Relaxed point defects in TaAlPt (F-43m)

Each is one defect in a periodic cell, named by the atoms that it adds and removes. Nearby atoms may have rearranged, and its site needn't be the most stable one. Unless it was free, the lattice is the bulk crystal's, which may come from another functional.

One Al vacancy (Al19Pt20Ta20, net moment 1.6 μB), relaxed in r2SCAN:
59
Lattice="-3.0174 6.0348 9.0522 9.0522 6.0348 3.0174 3.0174 6.0348 -9.0522" pbc="T T T"
Ta 3.027 6.043 -9.041
Pt 4.515 7.52 -7.555
Al 3.014 6.032 -6.022
Pt 1.513 7.547 -4.526
Pt 10.559 10.56 -4.526
Ta 6.035 9.052 -3.053
Ta 3.017 6.033 -3.017
Al 6.021 6.035 -3.015
Al 3.019 9.044 -3.016
Al 9.054 9.06 -3.019
Al 6.048 12.072 -3.014
Ta 9.053 12.072 -3.017
Pt 1.508 4.522 -1.504
Pt 4.526 7.544 -1.511
Pt 1.512 10.563 -1.51
Pt 7.544 10.557 -1.513
Ta 3.017 3.018 0.035
Ta -0.001 6.037 0
Al 3.004 6.038 -0.003
Ta 6.024 6.027 0.01
Al 6.037 9.049 -0.016
Ta 9.052 9.05 0
Ta 3.017 9.054 0
Al 3.031 12.07 -0.003
Ta 6.035 12.067 -0.001
Al 9.052 12.07 0
Ta 9.052 15.089 0
Pt 4.537 4.549 1.497
Pt 1.507 7.546 1.506
Pt 7.545 7.541 1.512
Pt 4.529 10.559 1.507
Pt 7.539 13.582 1.508
Ta 0.035 3.017 3.018
Al -0.003 6.035 3.004
Ta 3.017 6.028 3.017
Al 6.038 6.035 3.031
Ta 0 9.051 3.018
Al 3.017 9.052 3.017
Ta 6.035 9.051 3.017
Al 9.051 9.06 3.019
Ta 3.017 12.077 3.017
Al 6.038 12.067 3.004
Ta 5.999 15.087 3.017
Al 9.036 15.09 3.015
Pt 1.497 4.549 4.538
Pt 4.527 7.546 4.529
Pt 1.506 10.559 4.527
Pt 7.546 10.56 4.526
Pt 4.538 13.555 4.537
Ta 0.011 6.027 6.025
Ta 3.018 9.054 6.035
Al 6.051 9.055 6.037
Ta 6.025 12.078 6.024
Al -0.002 9.049 6.051
Pt 1.509 7.544 7.546
Pt 4.522 10.563 7.545
Pt 7.542 13.576 7.54
Al 3.016 9.044 9.051
Al 6.035 12.07 9.052
